Relaxed structures: F-43m BP(110) on P-4m2 InGaP2(112) [zincblende (110)]

3 cells of BP(110) on 1 of InGaP2(112), with [1-1-2] along [1-10]; the film is strained by +2.3% and +1.6% in the plane and −0.5% along its normal. The learned potential PET-MAD placed the film on the substrate, for up to three pairs of terminations. DFT then relaxed up to 6 Å on each side of the interface, with the rest of the substrate held and the rest of the film rigid, and the same atoms of each slab alone.

The interface (42 B, 11 Ga, 11 In and 64 P atoms), relaxed in r2SCAN+rVV10:
128
Lattice="5.6352 0 0 0 8.0219 0 0 0 56" pbc="T T F"
P 4.179 1.657 6.564
P 3.953 5.893 6.719
In 5.257 3.819 7.227
Ga 5.234 7.747 7.293
In 2.818 1.778 8.74
Ga 2.808 5.791 8.816
P 1.402 7.706 8.783
P 1.413 3.874 8.96
P 4.22 5.732 10.763
P 4.183 1.892 10.913
Ga 5.616 3.798 10.884
In 5.619 7.838 10.889
P 1.409 3.742 12.779
Ga 2.818 1.822 12.864
In 2.818 5.833 12.864
P 1.409 7.925 12.949
P 4.226 1.762 14.784
In 0 3.854 14.869
Ga 0 7.865 14.869
P 4.226 5.945 14.954
P 1.409 7.805 16.789
In 2.818 1.875 16.874
Ga 2.818 5.886 16.874
P 1.409 3.966 16.959
P 4.226 5.826 18.795
Ga 0 3.906 18.88
In 0 7.917 18.88
P 4.226 1.987 18.965
P 1.409 3.846 20.8
Ga 2.818 1.927 20.885
In 2.818 5.938 20.885
P 1.409 0.007 20.97
P 4.211 1.895 22.783
In 0.011 3.948 22.864
Ga 5.576 7.985 22.867
P 4.224 6.024 23.034
P 1.467 7.917 24.666
In 2.895 1.963 24.939
Ga 2.678 5.965 24.881
P 1.341 4.037 24.991
Ga 5.307 4.141 26.729
P 4.665 1.906 26.78
In 0.97 0.265 27.07
P 3.376 5.556 27.185
B 4.022 1.369 28.551
P 2.245 2.135 28.584
B 2.39 4.244 28.611
P 0.562 4.879 28.691
B 0.39 6.82 28.726
P 4.136 7.291 28.678
B 1.333 1.481 30.234
P 5.084 2.077 30.166
B 5.147 4.106 30.209
P 3.281 4.777 30.261
B 3.191 6.753 30.281
P 1.341 7.496 30.27
B 4.153 1.439 31.8
P 2.28 2.115 31.833
B 2.303 4.098 31.837
P 0.431 4.777 31.827
B 0.404 6.795 31.845
P 4.165 7.464 31.838
B 1.341 1.437 33.427
P 5.104 2.115 33.41
B 5.112 4.113 33.422
P 3.24 4.788 33.428
B 3.219 6.789 33.429
P 1.347 7.461 33.437
B 4.162 1.439 35.02
P 2.29 2.114 35.02
B 2.283 4.113 35.02
P 0.412 4.788 35.02
B 0.405 6.787 35.02
P 4.168 7.462 35.02
B 1.344 1.439 36.614
P 5.108 2.114 36.613
B 5.101 4.113 36.614
P 3.229 4.788 36.613
B 3.222 6.787 36.614
P 1.351 7.462 36.613
B 4.162 1.439 38.207
P 2.29 2.114 38.206
B 2.283 4.113 38.207
P 0.412 4.788 38.206
B 0.405 6.787 38.207
P 4.168 7.462 38.206
B 1.344 1.439 39.8
P 5.108 2.114 39.8
B 5.101 4.113 39.8
P 3.229 4.788 39.8
B 3.222 6.787 39.8
P 1.351 7.462 39.8
B 4.162 1.439 41.393
P 2.29 2.114 41.393
B 2.283 4.113 41.393
P 0.412 4.788 41.393
B 0.405 6.787 41.393
P 4.168 7.462 41.393
B 1.344 1.439 42.986
P 5.108 2.114 42.986
B 5.101 4.113 42.986
P 3.229 4.788 42.986
B 3.222 6.787 42.986
P 1.351 7.462 42.986
B 4.162 1.439 44.58
P 2.29 2.114 44.579
B 2.283 4.113 44.58
P 0.412 4.788 44.579
B 0.405 6.787 44.58
P 4.168 7.462 44.579
B 1.342 1.435 46.167
P 5.107 2.111 46.172
B 5.099 4.109 46.167
P 3.228 4.785 46.172
B 3.221 6.783 46.167
P 1.35 7.459 46.172
B 4.169 1.441 47.779
P 2.327 2.138 47.768
B 2.291 4.115 47.779
P 0.449 4.812 47.768
B 0.412 6.789 47.779
P 4.205 7.486 47.768
B 1.163 1.31 49.008
B 4.92 3.984 49.008
B 3.042 6.657 49.008
P 5.095 2.105 49.459
P 3.216 4.779 49.459
P 1.338 7.452 49.459

The strained slab of F-43m BP(110) alone (42 B and 42 P atoms), relaxed in r2SCAN+rVV10:
84
Lattice="5.6352 0 0 0 8.0219 0 0 0 34.56" pbc="T T F"
P 2.267 2.106 6.827
P 0.388 4.78 6.827
P 4.145 7.454 6.827
B 3.969 1.308 7.28
B 2.089 3.982 7.282
B 0.212 6.656 7.281
B 1.346 1.442 8.507
P 5.141 2.142 8.507
B 5.102 4.116 8.508
P 3.263 4.816 8.508
B 3.224 6.791 8.507
P 1.384 7.49 8.508
B 4.158 1.438 10.112
P 2.289 2.116 10.102
B 2.279 4.112 10.113
P 0.411 4.79 10.102
B 0.401 6.786 10.113
P 4.168 7.464 10.102
B 1.348 1.443 11.702
P 5.11 2.117 11.702
B 5.104 4.117 11.702
P 3.231 4.792 11.702
B 3.226 6.791 11.702
P 1.353 7.466 11.702
B 4.162 1.44 13.297
P 2.29 2.115 13.297
B 2.283 4.114 13.297
P 0.412 4.789 13.297
B 0.405 6.788 13.297
P 4.169 7.463 13.297
B 1.344 1.44 14.89
P 5.108 2.115 14.89
B 5.101 4.114 14.89
P 3.229 4.789 14.89
B 3.223 6.788 14.89
P 1.351 7.463 14.89
B 4.162 1.44 16.484
P 2.29 2.115 16.483
B 2.283 4.114 16.484
P 0.412 4.789 16.483
B 0.405 6.788 16.484
P 4.169 7.463 16.483
B 1.344 1.44 18.077
P 5.108 2.115 18.076
B 5.101 4.114 18.077
P 3.229 4.789 18.076
B 3.223 6.788 18.077
P 1.351 7.463 18.076
B 4.162 1.44 19.67
P 2.29 2.115 19.67
B 2.283 4.114 19.67
P 0.412 4.789 19.67
B 0.405 6.788 19.67
P 4.169 7.463 19.67
B 1.344 1.44 21.263
P 5.108 2.115 21.263
B 5.101 4.114 21.263
P 3.229 4.789 21.263
B 3.223 6.788 21.263
P 1.351 7.463 21.263
B 4.162 1.44 22.856
P 2.29 2.115 22.856
B 2.283 4.114 22.856
P 0.412 4.789 22.856
B 0.405 6.788 22.856
P 4.169 7.463 22.856
B 1.343 1.436 24.443
P 5.107 2.113 24.448
B 5.099 4.11 24.443
P 3.229 4.787 24.448
B 3.221 6.784 24.443
P 1.35 7.461 24.448
P 2.327 2.139 26.045
P 0.449 4.813 26.045
P 4.206 7.487 26.045
B 4.169 1.442 26.056
B 2.291 4.116 26.056
B 0.412 6.79 26.056
B 1.163 1.311 27.285
B 4.92 3.985 27.285
B 3.042 6.659 27.285
P 5.095 2.106 27.736
P 3.216 4.78 27.736
P 1.338 7.454 27.736
